Relaxed surfaces of Zr3SnO8 (P2)

Miller indices refer to the conventional cell with roughly a = 4.9 Å, b = 5.7 Å, c = 5.2 Å, beta = 89.1°. A slab's termination, or an adsorbate's site, needn't be the most stable one. Unless it was free, the lattice is the bulk crystal's, which may come from another functional.

A (010) slab (16 O, 2 Sn and 6 Zr atoms), relaxed in PBEsol with the first 12 atoms held:
24
Lattice="4.9648 0 0 0.0844 5.1891 0 0 0 25.2048" pbc="T T F"
O 1.099 0.907 10.323
O 3.95 4.282 10.323
Zr 0.042 2.595 10.826
Zr 2.482 0 11.481
O 3.643 1.638 12.045
O 1.407 3.551 12.045
O 1.373 0.95 13.159
O 3.676 4.239 13.159
Sn 2.525 2.595 13.603
Zr 0 0 14.313
O 3.828 1.679 14.872
O 1.221 3.51 14.872
O 1.297 1.153 7.511
O 3.752 4.036 7.511
Sn 2.525 2.595 8.097
Zr 0 0 8.608
O 3.823 1.616 9.212
O 1.226 3.573 9.212
O 1.109 0.961 15.951
O 3.94 4.228 15.951
Zr 0.042 2.595 16.608
Zr 2.482 0 16.972
O 3.704 1.445 17.66
O 1.345 3.744 17.66

A (101) slab (48 O, 6 Sn and 18 Zr atoms), relaxed in PBEsol:
72
Lattice="7.1235 0 0 0 11.3187 0 0 0 25.8496" pbc="T T F"
O 5.823 1.982 7.306
O 5.117 4.672 7.559
Zr 6.8 0.34 7.656
O 4.89 8.1 7.773
O 5.231 10.764 8.025
Sn 5.172 6.322 8.5
O 0.504 9.73 8.549
Zr 5.569 3.185 8.875
O 0.303 3.82 8.912
O 7.084 7.138 9.143
Zr 5.683 9.201 9.249
O 0.297 1.191 9.293
O 3.148 6.719 9.335
Zr 1.926 8.398 9.332
O 3.045 1.246 9.501
Zr 1.837 2.863 9.69
O 3.496 3.936 9.665
O 3.402 9.583 9.759
O 5.453 5.349 10.404
O 5.548 10.764 10.782
Zr 3.542 0.035 10.944
O 5.512 2.273 10.921
Zr 3.403 5.553 11.029
O 5.552 8.044 11.008
Sn 6.989 6.485 11.146
O 1.367 8.021 11.221
Sn 6.973 0.781 11.26
O 1.387 5.127 11.335
O 1.468 10.888 11.441
O 1.239 2.342 11.524
O 3.471 4.022 12.503
O 3.73 6.778 12.641
O 3.582 9.727 12.608
O 3.643 1.133 12.739
Zr 1.615 9.35 12.81
Zr 5.075 2.819 12.879
Zr 1.465 3.69 13.04
Zr 5.13 8.479 12.971
O 6.561 6.793 13.111
O 6.474 1.119 13.208
O 6.622 4.067 13.242
O 6.733 9.681 13.347
O 1.842 8.001 14.325
O 1.613 5.228 14.408
O 1.693 10.786 14.514
O 1.714 2.362 14.628
Sn 3.232 6.44 14.59
Sn 3.215 0.826 14.703
O 4.652 2.385 14.841
Zr 6.801 11.212 14.82
Zr 6.662 5.694 14.905
O 4.693 7.933 14.929
O 4.656 5.105 15.068
O 4.751 11.008 15.446
O 6.802 3.923 16.091
Zr 1.244 8.522 16.16
O 6.708 9.596 16.184
O 0.035 6.906 16.348
O 7.057 1.06 16.515
Zr 1.155 2.738 16.517
Zr 4.521 3.541 16.601
O 2.783 6.85 16.557
O 3.12 1.479 16.706
O 2.778 9.479 16.937
Zr 4.635 8.844 16.974
Sn 5.032 0.663 17.35
O 2.577 4.071 17.3
O 4.973 5.105 17.825
O 5.314 2.44 18.076
Zr 3.404 5.999 18.193
O 5.087 10.331 18.291
O 4.381 7.642 18.543

A (010) slab (16 O, 2 Sn and 6 Zr atoms), relaxed in PBEsol with the first 12 atoms held:
24
Lattice="4.9648 0 0 0.0844 5.1891 0 0 0 25.2083" pbc="T T F"
O 1.373 0.95 10.336
O 3.676 4.239 10.336
Sn 2.525 2.595 10.78
Zr 0 0 11.49
O 3.828 1.679 12.049
O 1.221 3.51 12.049
O 1.099 0.907 13.159
O 3.95 4.282 13.159
Zr 0.042 2.595 13.662
Zr 2.482 0 14.317
O 3.643 1.638 14.881
O 1.407 3.551 14.881
O 1.223 1.158 7.501
O 3.826 4.031 7.501
Zr 0.042 2.595 8.222
Zr 2.482 0 8.578
O 3.653 1.575 9.224
O 1.396 3.614 9.224
O 1.359 1.011 15.936
O 3.69 4.178 15.936
Sn 2.525 2.595 16.569
Zr 0 0 16.961
O 3.775 1.444 17.669
O 1.274 3.745 17.669

A (11-1) slab (32 O, 4 Sn and 12 Zr atoms), relaxed in PBEsol with the first 20 atoms held:
48
Lattice="7.2402 0 0 -3.4623 6.685 0 0 0 26.4399" pbc="T T F"
O -1.638 3.97 11.009
Zr 5.351 0.877 11.546
Sn 3.62 4.175 11.518
O 1.638 3.628 11.554
Zr 1.731 1.431 11.894
O 3.714 2.074 11.932
Zr 0 4.776 11.895
O -0.252 1.744 12.458
O -1.417 6.272 12.653
O 1.417 6.107 12.915
O 3.873 4.412 13.525
O -0.411 4.192 13.874
O 1.824 2.076 14.021
Sn -0.158 2.281 14.53
O 5.101 1.734 14.566
Zr -1.889 5.668 14.558
O -0.064 0.18 14.944
Zr 3.462 2.882 14.908
Zr 1.731 6.222 14.906
O -0.252 6.535 15.47
O 0.428 1.486 7.559
O 3.339 1.304 7.871
O 2.067 5.916 7.906
O -1.816 5.488 8.359
Zr 1.855 2.499 8.488
Sn 0.186 6.115 8.524
O 0.235 3.992 8.772
Zr 3.693 6.646 8.753
Zr -1.718 3.384 9.013
O 3.538 3.673 9.373
O 5.8 1.503 9.637
O 1.402 1.267 9.932
O 0.376 6.306 10.528
O 3.351 6.076 10.833
O 2.097 4.417 15.672
O 4.916 4.228 15.93
O 0.135 2.608 16.48
O 3.083 2.301 16.887
O 5.291 0.231 17.093
Sn 3.291 0.356 17.453
Zr 1.681 3.864 17.728
O -2.114 6.589 17.812
Zr -0.281 1.341 17.948
Zr -2.096 4.33 17.936
O -0.041 5.064 18.102
O 3.303 4.658 18.547
O 5.557 2.564 18.693
O 1.09 2.432 18.904

A (111) slab (32 O, 4 Sn and 12 Zr atoms), relaxed in PBEsol with the first 20 atoms held:
48
Lattice="7.1235 0 0 3.4014 6.7162 0 0 0 26.5324" pbc="T T F"
O 3.31 2.573 10.952
Zr 5.262 2.789 11.549
Sn 6.963 6.103 11.52
O 7.215 2.158 11.603
O 5.122 0.63 11.932
Zr 1.701 3.341 11.901
Zr 3.401 6.701 11.903
O 2.002 0.282 12.476
O 3.153 4.84 12.672
O 7.372 4.67 12.938
O 5.025 2.928 13.595
O 2.099 2.757 13.863
O 7.032 0.626 14
Zr 1.861 0.842 14.596
Sn 3.562 4.155 14.568
O 3.814 0.21 14.651
Zr 5.423 1.393 14.949
Zr 7.124 4.754 14.95
O 5.122 5.399 14.979
O 9.125 5.051 15.523
O 5.852 0.009 7.717
O 1.763 0.602 7.837
O 6.871 4.698 7.872
O 3.508 4.119 8.357
Sn 7.05 1.342 8.618
Zr 8.698 5.031 8.615
Zr 5.241 5.386 8.734
Zr 3.227 1.981 8.932
O 8.447 2.796 9.057
O 5.356 2.234 9.343
O 3.407 0.054 9.627
O 3.769 6.577 9.937
O 8.583 4.981 10.63
O 5.601 4.671 10.701
O 6.836 2.894 15.773
O 3.867 2.663 15.898
O 1.565 0.995 16.57
O 5.482 0.846 16.884
O 7.073 5.379 17.081
Zr 9.142 5.593 17.565
Sn 7.177 2.202 17.74
O 3.84 4.735 17.699
Zr 3.757 2.574 17.91
Zr 5.376 6.251 17.895
O 8.818 3.418 18.137
O 7.227 0.316 18.6
O 5.571 2.974 18.631
O 3.106 0.859 18.809

A (021) slab (40 O, 5 Sn and 15 Zr atoms), relaxed in PBEsol with the first 24 atoms held:
60
Lattice="4.9648 0 0 0.1688 11.8209 0 0 0 26.8161" pbc="T T F"
Zr 5.007 3.956 11.234
Sn 2.609 9.892 11.187
O 3.95 5.678 11.6
O 3.76 11.548 11.585
O 3.643 2.532 11.846
O 3.913 8.48 11.863
O 1.373 1.395 12.494
O 1.183 7.271 12.469
O 1.305 10.088 12.74
O 1.407 4.212 12.762
Zr 0 0.009 13.053
Zr 2.567 5.92 13.05
Sn 2.525 2.626 13.671
Zr 0.127 8.511 13.718
O 3.676 4.283 14.069
O 4.035 10.234 14.084
O 3.828 1.215 14.348
O 3.727 7.088 14.33
O 1.099 0.006 14.953
O 1.457 5.951 14.979
O 1.221 2.822 15.224
O 1.491 8.768 15.246
Zr 0.084 4.564 15.537
Zr 2.651 10.476 15.535
O 0.761 0.91 7.517
O 1.102 9.876 7.517
O 1.552 3.915 7.57
O 1.66 6.848 7.609
Zr 0.201 2.65 8.196
Zr 2.365 8.562 8.214
Sn 2.454 5.33 8.668
Zr 0.235 11.245 8.685
O 3.753 1.107 9.07
O 3.738 6.955 9.075
O 3.887 4 9.262
O 3.685 9.867 9.253
O 1.092 2.641 10.003
O 1.451 8.603 10.031
O 1.476 11.452 10.249
O 1.226 5.508 10.268
Zr 2.544 1.311 10.61
Zr 4.995 7.221 10.597
Zr 0.084 1.293 16.22
Sn 2.557 7.228 16.172
O 3.917 2.99 16.567
O 3.786 8.847 16.556
O 3.807 11.701 16.718
O 3.924 5.84 16.777
O 1.138 4.471 17.525
O 1.583 10.445 17.571
O 1.347 7.357 17.722
O 1.32 1.468 17.751
Zr 2.698 3.211 18.148
Zr 4.989 9.108 18.157
Sn 2.803 11.795 18.523
Zr 4.909 5.865 18.555
O 3.344 1.657 19.252
O 3.616 4.54 19.269
O 4.405 7.595 19.304
O 4.005 10.417 19.254
